Relaxed structures from a DFT study of the etch step (*O)3SiF + HCl(g) + NH3(g) → (*O)2SiClF + *OH + NH3(g) (HCl breaking the Si-O back bond, with NH3 as the proton's relay) on α-cristobalite SiO2(101) with 4.9 single silanols per nm²

They can include metastable forms, forms that only their symmetry keeps from distorting, and reference structures, such as a clean host or a free molecule. Many lattices were held, and may come from another functional. Learned potentials proposed many of the starting structures, and made any amorphous part.

A slab (1 Cl, 1 F, 16 H, 63 O and 32 Si atoms), relaxed in r2SCAN+rVV10 with the first 40 atoms held:
113
Lattice="12.8567 0 0 -2.0524 12.6918 0 0 0 25" pbc="T T F"
H 7.08 2.814 6
H 3.353 5.987 6
H -0.375 9.16 6
H 8.755 12.333 6
H 1.73 0.184 6.474
H 10.859 3.357 6.474
H 7.132 6.53 6.474
H 3.405 9.703 6.474
O 5.86 1.102 7.332
O 2.133 4.275 7.332
O 11.262 7.448 7.332
O 7.535 10.621 7.332
Si 6.589 2.542 7.355
Si 2.862 5.715 7.355
Si -0.866 8.888 7.355
Si 8.264 12.061 7.355
Si 2.254 0.295 7.843
O 9.267 0.518 7.774
Si 11.383 3.467 7.843
O 5.539 3.691 7.774
Si 7.656 6.64 7.843
O 1.812 6.864 7.774
Si 3.929 9.813 7.843
O 10.941 10.037 7.774
O 0 2.816 7.898
O 9.129 5.989 7.898
O 5.402 9.162 7.898
O 1.675 12.335 7.898
Si 5.232 0.017 8.345
O 2.383 1.84 8.29
Si 1.505 3.19 8.345
O 11.512 5.013 8.29
Si 10.634 6.363 8.345
O 7.785 8.186 8.29
Si 6.907 9.536 8.345
O 4.058 11.358 8.29
O 7.806 2.577 8.414
O 4.078 5.75 8.414
O 0.351 8.923 8.414
O 9.481 12.096 8.414
Si 10.779 11.238 8.85
Si 9.107 1.718 8.853
O 10.407 2.677 8.863
Si 5.38 4.892 8.851
O 6.68 5.848 8.864
Si 1.649 8.065 8.851
O 2.953 9.024 8.874
O -0.77 12.19 8.867
O 5.236 0.634 9.843
O 1.527 3.84 9.819
O 10.654 7.019 9.819
O 6.927 10.157 9.829
O 5.194 4.299 10.342
O 1.445 7.487 10.346
O 10.572 10.663 10.342
O 8.93 1.142 10.352
O 0.055 2.18 11.223
O 9.129 5.424 11.231
Si 4.581 0.456 11.303
Si 0.836 3.598 11.251
Si 9.963 6.813 11.259
O 5.562 8.387 11.253
Si 6.223 9.872 11.255
O 1.848 11.681 11.389
O 5.048 10.964 11.511
O 3.479 1.611 11.571
O -0.183 4.809 11.569
O 8.978 8.046 11.585
H 4.162 10.586 11.567
Si 9.429 1.419 11.866
Si 5.679 4.469 11.879
Si 1.941 7.661 11.877
Si 11.067 10.884 11.868
O 7.157 3.855 12.103
O 3.41 7.032 12.074
O -0.312 10.253 12.055
O 10.871 0.76 12.15
O 9.595 3.001 12.155
O -1.646 12.451 12.231
Si 8.686 4.324 12.342
O 5.788 6.014 12.311
O 2.075 9.231 12.271
O 5.712 0.646 12.438
Si 12.424 1.132 12.37
O 1.988 3.621 12.388
O 11.127 6.794 12.388
Si 4.956 7.393 12.389
O 7.388 10.02 12.368
Si 1.218 10.597 12.425
Si 3.302 2.743 12.728
Si -0.413 5.918 12.73
Si 8.714 9.164 12.735
O 4.618 3.673 12.803
O 0.874 6.9 12.828
O 10.004 10.142 12.835
O 8.361 0.736 12.865
Si 6.911 0.496 13.484
O -0.183 1.811 13.83
O 8.893 4.96 13.825
O 5.049 8.074 13.852
O 1.356 11.193 13.929
O -0.763 5.184 14.141
H 0.718 1.734 14.179
O 2.946 2.073 14.167
H 9.797 4.922 14.171
H 5.925 8.293 14.194
O 8.362 8.445 14.15
F 4.787 11.778 14.187
H -0.363 4.323 14.309
H 8.764 7.591 14.341
H 1.935 10.727 14.539
H 3.622 1.555 14.616
Cl 6.578 1.841 14.975

A slab (1 Cl, 1 F, 16 H, 63 O and 32 Si atoms), relaxed in r2SCAN+rVV10 with the first 40 atoms held:
113
Lattice="12.8567 0 0 -2.0524 12.6918 0 0 0 25" pbc="T T F"
H 7.08 2.814 6
H 3.353 5.987 6
H -0.375 9.16 6
H 8.755 12.333 6
H 1.73 0.184 6.474
H 10.859 3.357 6.474
H 7.132 6.53 6.474
H 3.405 9.703 6.474
O 5.86 1.102 7.332
O 2.133 4.275 7.332
O 11.262 7.448 7.332
O 7.535 10.621 7.332
Si 6.589 2.542 7.355
Si 2.862 5.715 7.355
Si -0.866 8.888 7.355
Si 8.264 12.061 7.355
Si 2.254 0.295 7.843
O 9.267 0.518 7.774
Si 11.383 3.467 7.843
O 5.539 3.691 7.774
Si 7.656 6.64 7.843
O 1.812 6.864 7.774
Si 3.929 9.813 7.843
O 10.941 10.037 7.774
O 0 2.816 7.898
O 9.129 5.989 7.898
O 5.402 9.162 7.898
O 1.675 12.335 7.898
Si 5.232 0.017 8.345
O 2.383 1.84 8.29
Si 1.505 3.19 8.345
O 11.512 5.013 8.29
Si 10.634 6.363 8.345
O 7.785 8.186 8.29
Si 6.907 9.536 8.345
O 4.058 11.358 8.29
O 7.806 2.577 8.414
O 4.078 5.75 8.414
O 0.351 8.923 8.414
O 9.481 12.096 8.414
Si 9.105 1.719 8.85
Si 10.776 11.239 8.849
O 10.408 2.674 8.864
Si 5.381 4.893 8.85
O 6.682 5.846 8.864
Si 1.65 8.067 8.857
O 2.956 9.018 8.867
O -0.771 12.188 8.868
O 5.268 0.632 9.84
O 1.539 3.806 9.838
O 10.669 7.015 9.818
O 6.909 10.174 9.826
O 8.913 1.144 10.348
O 5.199 4.305 10.345
O 10.532 10.679 10.342
O 1.442 7.515 10.362
O 0.07 2.114 11.223
O 9.173 5.376 11.21
O 5.654 8.305 11.221
Si 4.598 0.391 11.279
Si 0.86 3.528 11.271
Si 9.995 6.773 11.258
Si 6.251 9.818 11.254
O 1.842 11.632 11.329
O 3.485 1.543 11.541
O 5.041 10.864 11.538
O -0.153 4.735 11.611
O 8.994 7.984 11.603
Si 9.428 1.397 11.857
Si 5.695 4.443 11.88
Si 1.947 7.67 11.896
Si 11.059 10.843 11.862
O 3.431 7.058 12.046
O -0.322 10.202 11.974
O 10.86 0.703 12.11
O 7.18 3.837 12.088
O 9.621 2.971 12.173
H 4.427 10.562 12.219
Si 8.712 4.299 12.332
O -1.648 12.402 12.29
O 5.709 0.574 12.44
Si 12.406 1.079 12.365
O 2.004 3.5 12.424
O 5.773 5.97 12.37
O 11.166 6.749 12.377
Si 4.981 7.375 12.373
O 2.037 9.22 12.361
O 7.419 9.961 12.369
Si 1.188 10.594 12.401
Si 3.35 2.654 12.714
Si -0.38 5.873 12.744
O 4.647 3.608 12.789
O 0.912 6.842 12.83
Si 8.734 9.102 12.751
O 10.022 10.083 12.842
O 8.356 0.737 12.866
Si 6.913 0.466 13.482
O -0.262 1.786 13.825
O 8.908 4.956 13.81
O 5.074 8.118 13.807
O 1.289 11.218 13.892
H 1.03 12.137 14.026
O 3.142 1.888 14.146
H 9.811 4.925 14.16
O -0.748 5.16 14.162
H 5.949 8.299 14.172
O 8.387 8.387 14.168
F 4.837 11.738 14.168
H 0.585 1.644 14.264
H -0.388 4.278 14.316
H 8.731 7.5 14.324
H 3.893 1.927 14.752
Cl 6.562 1.799 14.983

A slab (1 Cl, 1 F, 16 H, 63 O and 32 Si atoms), relaxed in r2SCAN+rVV10 with the first 40 atoms held:
113
Lattice="12.8567 0 0 -2.0524 12.6918 0 0 0 25" pbc="T T F"
H 7.08 2.814 6
H 3.353 5.987 6
H -0.375 9.16 6
H 8.755 12.333 6
H 1.73 0.184 6.474
H 10.859 3.357 6.474
H 7.132 6.53 6.474
H 3.405 9.703 6.474
O 5.86 1.102 7.332
O 2.133 4.275 7.332
O 11.262 7.448 7.332
O 7.535 10.621 7.332
Si 6.589 2.542 7.355
Si 2.862 5.715 7.355
Si -0.866 8.888 7.355
Si 8.264 12.061 7.355
Si 2.254 0.295 7.843
O 9.267 0.518 7.774
Si 11.383 3.467 7.843
O 5.539 3.691 7.774
Si 7.656 6.64 7.843
O 1.812 6.864 7.774
Si 3.929 9.813 7.843
O 10.941 10.037 7.774
O 0 2.816 7.898
O 9.129 5.989 7.898
O 5.402 9.162 7.898
O 1.675 12.335 7.898
Si 5.232 0.017 8.345
O 2.383 1.84 8.29
Si 1.505 3.19 8.345
O 11.512 5.013 8.29
Si 10.634 6.363 8.345
O 7.785 8.186 8.29
Si 6.907 9.536 8.345
O 4.058 11.358 8.29
O 7.806 2.577 8.414
O 4.078 5.75 8.414
O 0.351 8.923 8.414
O 9.481 12.096 8.414
Si 9.106 1.72 8.849
O 10.408 2.673 8.868
Si 5.378 4.892 8.853
O 6.679 5.848 8.863
Si 1.651 8.066 8.857
O 2.953 9.023 8.863
Si 10.78 11.238 8.853
O -0.771 12.191 8.864
O 5.29 0.628 9.846
O 1.516 3.854 9.812
O 10.641 7.032 9.813
O 6.953 10.147 9.829
O 8.9 1.123 10.347
O 5.19 4.292 10.339
O 1.453 7.512 10.361
O 10.572 10.679 10.352
H 5.337 11.944 10.786
O 0.002 2.244 11.223
Si 0.809 3.649 11.243
O 9.044 5.509 11.225
Si 9.922 6.87 11.245
Si 4.555 0.484 11.277
Si 6.212 9.985 11.258
O 1.751 11.75 11.324
O 5.429 8.575 11.351
O 5.148 11.207 11.381
O 3.493 1.691 11.486
O -0.197 4.874 11.544
O 8.964 8.13 11.554
Si 9.385 1.488 11.86
Si 5.631 4.534 11.882
Si 1.899 7.731 11.907
Si 11.032 10.94 11.885
O 9.547 3.078 12.062
O -0.353 10.33 12.129
O 10.818 0.834 12.183
O 7.106 3.93 12.161
O 5.736 6.105 12.214
O 3.36 7.108 12.169
O -1.705 12.516 12.216
Si 8.644 4.394 12.336
O 2.006 9.298 12.288
Si 12.378 1.2 12.375
O 1.963 3.664 12.379
O 11.074 6.829 12.383
Si 4.909 7.478 12.435
O 7.361 10.074 12.394
Si 1.192 10.683 12.415
O 5.647 0.667 12.455
Si 3.278 2.771 12.687
Si -0.454 5.967 12.717
Si 8.688 9.213 12.734
O 4.563 3.745 12.809
O 0.814 6.964 12.835
O 8.29 0.859 12.863
O 9.964 10.205 12.851
Si 6.849 0.619 13.51
O -0.211 1.879 13.831
O 8.918 4.991 13.821
O 5.094 8.035 13.941
O 1.362 11.349 13.895
H 0.705 1.836 14.145
O 2.907 2 14.075
H 9.839 4.974 14.123
O -0.82 5.208 14.112
O 8.337 8.457 14.131
H 5.994 8.221 14.239
H 3.306 1.14 14.252
H -0.412 4.35 14.283
H 8.775 7.622 14.327
H 2.169 11.123 14.373
F 6.58 1.769 14.556
Cl 4.752 11.579 14.566

A slab (1 Cl, 1 F, 16 H, 63 O and 32 Si atoms), relaxed in r2SCAN+rVV10 with the first 40 atoms held:
113
Lattice="12.8567 0 0 -2.0524 12.6918 0 0 0 25" pbc="T T F"
H 7.08 2.814 6
H 3.353 5.987 6
H -0.375 9.16 6
H 8.755 12.333 6
H 1.73 0.184 6.474
H 10.859 3.357 6.474
H 7.132 6.53 6.474
H 3.405 9.703 6.474
O 5.86 1.102 7.332
O 2.133 4.275 7.332
O 11.262 7.448 7.332
O 7.535 10.621 7.332
Si 6.589 2.542 7.355
Si 2.862 5.715 7.355
Si -0.866 8.888 7.355
Si 8.264 12.061 7.355
Si 2.254 0.295 7.843
O 9.267 0.518 7.774
Si 11.383 3.467 7.843
O 5.539 3.691 7.774
Si 7.656 6.64 7.843
O 1.812 6.864 7.774
Si 3.929 9.813 7.843
O 10.941 10.037 7.774
O 0 2.816 7.898
O 9.129 5.989 7.898
O 5.402 9.162 7.898
O 1.675 12.335 7.898
Si 5.232 0.017 8.345
O 2.383 1.84 8.29
Si 1.505 3.19 8.345
O 11.512 5.013 8.29
Si 10.634 6.363 8.345
O 7.785 8.186 8.29
Si 6.907 9.536 8.345
O 4.058 11.358 8.29
O 7.806 2.577 8.414
O 4.078 5.75 8.414
O 0.351 8.923 8.414
O 9.481 12.096 8.414
Si 9.106 1.719 8.851
O 10.407 2.676 8.863
Si 5.378 4.89 8.855
O 6.68 5.845 8.865
Si 1.65 8.065 8.855
O 2.955 9.025 8.875
Si 10.779 11.239 8.851
O -0.769 12.19 8.867
O 5.262 0.644 9.837
O 1.525 3.844 9.817
O 10.649 7.015 9.821
O 6.918 10.146 9.833
O 8.925 1.142 10.348
O 5.178 4.294 10.344
O 10.575 10.672 10.348
O 1.445 7.506 10.357
O 0.044 2.188 11.216
Si 0.834 3.602 11.249
O 9.102 5.432 11.229
Si 4.584 0.437 11.278
Si 9.95 6.813 11.258
O 5.581 8.352 11.262
Si 6.216 9.85 11.259
O 1.885 11.643 11.327
O 3.446 1.561 11.53
H 4.136 10.57 11.458
O 5.03 10.927 11.527
O -0.181 4.814 11.571
O 8.975 8.055 11.583
Si 9.414 1.428 11.862
Si 5.648 4.435 11.89
Si 1.927 7.677 11.896
Si 11.056 10.903 11.877
O 9.581 3.01 12.15
O 7.138 3.841 12.099
O 3.397 7.055 12.096
O -0.318 10.29 12.08
O 10.855 0.77 12.155
O -1.665 12.47 12.243
Si 8.662 4.328 12.338
O 5.739 5.974 12.346
O 2.051 9.243 12.307
O 5.679 0.642 12.445
Si 12.405 1.152 12.37
O 1.995 3.611 12.379
O 11.112 6.787 12.388
Si 4.95 7.379 12.407
O 7.379 10.022 12.371
Si 1.218 10.625 12.413
Si 3.276 2.678 12.705
Si -0.424 5.918 12.734
Si 8.707 9.169 12.736
O 4.601 3.597 12.796
O 0.856 6.907 12.834
O 9.994 10.152 12.838
O 8.338 0.743 12.852
Si 6.885 0.612 13.495
O -0.205 1.849 13.823
O 8.867 4.968 13.82
O 5.073 8.07 13.864
O 1.34 11.305 13.889
O 2.892 1.941 14.108
O -0.774 5.177 14.141
O 8.357 8.446 14.149
H 0.706 1.804 14.152
H 9.767 4.922 14.173
H 5.959 8.258 14.198
H 3.238 1.054 14.266
H -0.403 4.299 14.29
H 8.758 7.59 14.336
H 2.173 11.164 14.357
F 6.664 1.825 14.48
Cl 4.697 11.635 14.65

A slab (1 Cl, 1 F, 16 H, 63 O and 32 Si atoms), relaxed in r2SCAN+rVV10 with the first 40 atoms held:
113
Lattice="12.8567 0 0 -2.0524 12.6918 0 0 0 25" pbc="T T F"
H 7.08 2.814 6
H 3.353 5.987 6
H -0.375 9.16 6
H 8.755 12.333 6
H 1.73 0.184 6.474
H 10.859 3.357 6.474
H 7.132 6.53 6.474
H 3.405 9.703 6.474
O 5.86 1.102 7.332
O 2.133 4.275 7.332
O 11.262 7.448 7.332
O 7.535 10.621 7.332
Si 6.589 2.542 7.355
Si 2.862 5.715 7.355
Si -0.866 8.888 7.355
Si 8.264 12.061 7.355
Si 2.254 0.295 7.843
O 9.267 0.518 7.774
Si 11.383 3.467 7.843
O 5.539 3.691 7.774
Si 7.656 6.64 7.843
O 1.812 6.864 7.774
Si 3.929 9.813 7.843
O 10.941 10.037 7.774
O 0 2.816 7.898
O 9.129 5.989 7.898
O 5.402 9.162 7.898
O 1.675 12.335 7.898
Si 5.232 0.017 8.345
O 2.383 1.84 8.29
Si 1.505 3.19 8.345
O 11.512 5.013 8.29
Si 10.634 6.363 8.345
O 7.785 8.186 8.29
Si 6.907 9.536 8.345
O 4.058 11.358 8.29
O 7.806 2.577 8.414
O 4.078 5.75 8.414
O 0.351 8.923 8.414
O 9.481 12.096 8.414
Si 10.777 11.238 8.849
Si 9.107 1.719 8.851
O 10.408 2.677 8.863
Si 5.378 4.891 8.856
O 6.681 5.845 8.865
Si 1.65 8.067 8.854
O 2.956 9.019 8.869
O -0.77 12.188 8.868
O 5.26 0.633 9.841
O 1.529 3.838 9.82
O 10.66 7.016 9.819
O 6.913 10.16 9.83
O 10.549 10.665 10.339
O 8.936 1.144 10.35
O 5.185 4.304 10.351
O 1.442 7.52 10.361
O 0.075 2.161 11.223
O 9.118 5.42 11.214
O 5.62 8.322 11.25
Si 4.587 0.419 11.283
Si 0.849 3.584 11.255
Si 9.965 6.801 11.254
Si 6.228 9.832 11.253
O 1.822 11.658 11.337
O 3.475 1.569 11.537
O 5.02 10.891 11.489
O -0.176 4.786 11.583
O 8.981 8.033 11.584
Si 9.433 1.431 11.862
Si 5.662 4.433 11.896
Si 1.93 7.679 11.897
Si 11.047 10.871 11.864
O -0.336 10.224 12.03
H 4.305 10.558 12.043
O 9.606 3.013 12.147
O 7.155 3.84 12.096
O 3.406 7.065 12.08
O 10.871 0.765 12.157
O -1.656 12.434 12.243
Si 8.68 4.325 12.331
O 5.696 0.587 12.445
Si 12.427 1.125 12.374
O 2.012 3.606 12.384
O 5.743 5.966 12.374
O 11.126 6.771 12.385
Si 4.961 7.374 12.396
O 2.035 9.237 12.354
O 7.387 9.99 12.374
Si 1.185 10.613 12.397
Si 3.296 2.677 12.712
Si -0.412 5.901 12.735
Si 8.712 9.139 12.741
O 4.623 3.593 12.807
O 0.872 6.885 12.833
O 9.996 10.126 12.841
O 8.348 0.772 12.857
Si 6.9 0.59 13.498
O -0.176 1.81 13.831
O 8.885 4.975 13.81
O 5.066 8.1 13.84
O 1.314 11.346 13.85
H 0.741 1.773 14.146
O 2.911 1.941 14.116
O -0.766 5.176 14.15
H 9.787 4.928 14.16
H 5.951 8.28 14.183
O 8.37 8.409 14.154
H 3.31 1.082 14.297
H -0.383 4.305 14.313
H 8.728 7.527 14.307
F 6.634 1.788 14.491
H 1.531 10.804 14.613
Cl 4.792 11.597 14.627

A slab (1 Cl, 1 F, 16 H, 63 O and 32 Si atoms), relaxed in r2SCAN+rVV10 with the first 40 atoms held:
113
Lattice="12.8567 0 0 -2.0524 12.6918 0 0 0 25" pbc="T T F"
H 7.08 2.814 6
H 3.353 5.987 6
H -0.375 9.16 6
H 8.755 12.333 6
H 1.73 0.184 6.474
H 10.859 3.357 6.474
H 7.132 6.53 6.474
H 3.405 9.703 6.474
O 5.86 1.102 7.332
O 2.133 4.275 7.332
O 11.262 7.448 7.332
O 7.535 10.621 7.332
Si 6.589 2.542 7.355
Si 2.862 5.715 7.355
Si -0.866 8.888 7.355
Si 8.264 12.061 7.355
Si 2.254 0.294 7.843
O 9.266 0.518 7.774
Si 11.383 3.467 7.843
O 5.539 3.691 7.774
Si 7.656 6.64 7.843
O 1.812 6.864 7.774
Si 3.929 9.813 7.843
O 10.942 10.037 7.774
O 0 2.816 7.898
O 9.129 5.989 7.898
O 5.402 9.162 7.898
O 1.675 12.335 7.898
Si 5.232 0.017 8.345
O 2.383 1.84 8.29
Si 1.505 3.19 8.345
O 11.512 5.013 8.29
Si 10.634 6.363 8.345
O 7.785 8.186 8.29
Si 6.907 9.536 8.345
O 4.058 11.358 8.29
O 7.806 2.577 8.414
O 4.078 5.75 8.414
O 0.351 8.923 8.414
O 9.48 12.096 8.414
Si 5.379 4.894 8.847
Si 9.106 1.716 8.86
O 10.41 2.67 8.868
O 6.681 5.851 8.866
Si 1.652 8.065 8.854
O 2.954 9.024 8.868
Si 10.779 11.238 8.851
O -0.771 12.19 8.869
O 5.25 0.681 9.809
O 1.557 3.827 9.825
O 10.719 6.985 9.826
O 6.81 10.218 9.817
O 5.205 4.303 10.341
O 1.474 7.48 10.348
O 10.565 10.657 10.341
O 8.924 1.154 10.373
O 0.212 2.073 11.232
O 9.291 5.256 11.186
Si 4.672 0.486 11.297
Si 0.922 3.528 11.272
Si 10.092 6.664 11.271
Si 6.426 9.886 11.349
O 5.672 8.457 11.371
O 2.081 11.674 11.472
O 3.502 1.579 11.571
O -0.137 4.688 11.629
O 9.06 7.824 11.655
O -0.137 10.257 11.819
Si -1.654 10.795 11.825
Si 9.507 1.351 11.875
Si 5.728 4.469 11.863
Si 2.024 7.63 11.866
O 10.965 0.693 12.034
O 7.205 3.809 12.043
O 3.511 7.015 12.007
O 5.504 11.013 12.094
H 6.41 1.56 12.249
O 7.79 9.956 12.192
O 9.639 2.908 12.262
Si 8.743 4.246 12.33
O 5.874 6.01 12.297
O 2.158 9.179 12.304
O -1.586 12.341 12.291
O 5.859 0.777 12.363
Si 12.51 1.038 12.355
O 2.08 3.61 12.403
O 11.247 6.686 12.4
Si 5.028 7.389 12.415
Si 1.336 10.566 12.393
Si 3.377 2.708 12.737
Si 8.959 9.012 12.746
O 4.704 3.637 12.8
Si -0.29 5.831 12.77
O 1.002 6.805 12.815
O 10.314 9.893 12.832
O 8.481 0.666 12.928
Si 5.865 11.921 13.389
O -0.18 1.728 13.821
O 8.883 4.956 13.79
O 5.072 7.977 13.922
O 1.221 11.096 13.923
H 0.688 1.618 14.232
O 3.044 2.034 14.18
H 9.757 4.886 14.198
O -0.617 5.155 14.213
O 8.511 8.401 14.183
H 5.936 8.157 14.314
F 7.004 11.27 14.276
H -0.211 4.304 14.41
H 8.762 7.487 14.355
H 3.632 1.345 14.504
H 2.023 11.019 14.45
Cl 4.372 11.975 14.779

A slab (1 Cl, 1 F, 16 H, 63 O and 32 Si atoms), relaxed in r2SCAN+rVV10 with the first 40 atoms held:
113
Lattice="12.8567 0 0 -2.0524 12.6918 0 0 0 25" pbc="T T F"
H 7.08 2.814 6
H 3.353 5.987 6
H -0.375 9.16 6
H 8.755 12.333 6
H 1.73 0.184 6.474
H 10.859 3.357 6.474
H 7.132 6.53 6.474
H 3.405 9.703 6.474
O 5.86 1.102 7.332
O 2.133 4.275 7.332
O 11.262 7.448 7.332
O 7.535 10.621 7.332
Si 6.589 2.542 7.355
Si 2.862 5.715 7.355
Si -0.866 8.888 7.355
Si 8.264 12.061 7.355
Si 2.254 0.295 7.843
O 9.267 0.518 7.774
Si 11.383 3.467 7.843
O 5.539 3.691 7.774
Si 7.656 6.64 7.843
O 1.812 6.864 7.774
Si 3.929 9.813 7.843
O 10.941 10.037 7.774
O 0 2.816 7.898
O 9.129 5.989 7.898
O 5.402 9.162 7.898
O 1.675 12.335 7.898
Si 5.232 0.017 8.345
O 2.383 1.84 8.29
Si 1.505 3.19 8.345
O 11.512 5.013 8.29
Si 10.634 6.363 8.345
O 7.785 8.186 8.29
Si 6.907 9.536 8.345
O 4.058 11.358 8.29
O 7.806 2.577 8.414
O 4.078 5.75 8.414
O 0.351 8.923 8.414
O 9.481 12.096 8.414
Si 5.375 4.892 8.848
Si 9.103 1.716 8.864
O 10.409 2.669 8.868
O 6.681 5.846 8.868
Si 1.652 8.067 8.851
O 2.955 9.023 8.866
Si 10.783 11.239 8.85
O -0.77 12.193 8.868
O 5.27 0.725 9.783
O 1.537 3.825 9.825
O 10.71 6.955 9.841
O 6.837 10.187 9.832
O 5.158 4.311 10.34
O 1.467 7.501 10.348
O 10.605 10.66 10.349
O 8.907 1.158 10.379
O 0.202 2.075 11.248
O 9.301 5.213 11.235
Si 4.707 0.48 11.264
Si 0.923 3.525 11.284
Si 10.121 6.61 11.298
O 5.783 8.362 11.389
Si 6.485 9.816 11.361
O 2.182 11.637 11.372
O 3.484 1.503 11.564
O -0.123 4.686 11.669
O 9.08 7.771 11.695
Si -1.606 10.825 11.828
Si 9.476 1.311 11.893
Si 5.7 4.406 11.859
O 3.537 7.015 11.938
Si 2.049 7.641 11.854
O -0.077 10.327 11.85
O 10.946 0.671 12.012
O 7.177 3.732 11.953
O 5.519 10.902 12.102
H 6.382 1.617 12.237
O 7.846 9.923 12.213
O 5.89 0.791 12.322
O 9.572 2.853 12.349
Si 8.69 4.202 12.349
O 2.197 9.185 12.314
O -1.594 12.361 12.311
Si 12.477 1.047 12.365
O 2.107 3.582 12.384
O 5.858 5.93 12.361
O 11.278 6.646 12.42
Si 5.045 7.333 12.411
Si 1.426 10.599 12.362
Si 3.36 2.631 12.733
Si 9.042 8.989 12.743
O 4.701 3.546 12.796
Si -0.23 5.834 12.816
O 1.041 6.831 12.816
O 10.384 9.883 12.825
O 8.479 0.556 12.929
Si 5.76 11.859 13.382
O 12.561 1.725 13.836
O 8.787 4.849 13.828
O 5.015 7.947 13.909
O 1.407 11.24 13.861
H 8.618 5.788 13.967
H 0.586 1.851 14.211
O 3.014 1.92 14.152
O 8.71 8.288 14.179
F 4.413 11.936 14.21
H 3.295 1.004 14.269
O -0.317 5.22 14.304
H 5.848 8.14 14.35
H 2.242 11.185 14.341
H 11.921 4.499 14.455
Cl 6.979 11.09 14.844
H 8.839 8.812 14.974
